Relaxed crystal structures

YBiV2O8 (I-4m2), relaxed in HSE06:
{"group": "I-4m2", "cell": {"a": 7.221, "c": 6.335}, "sites": [["Y", "2a", 0, 0, 0], ["Bi", "2c", 0, 0.5, 0.25], ["V", "2b", 0, 0, 0.5], ["V", "2d", 0, 0.5, 0.75], ["O", "8i", 0.1783, 0, 0.6742], ["O", "8i", 0.3161, 0, 0.0822]]}
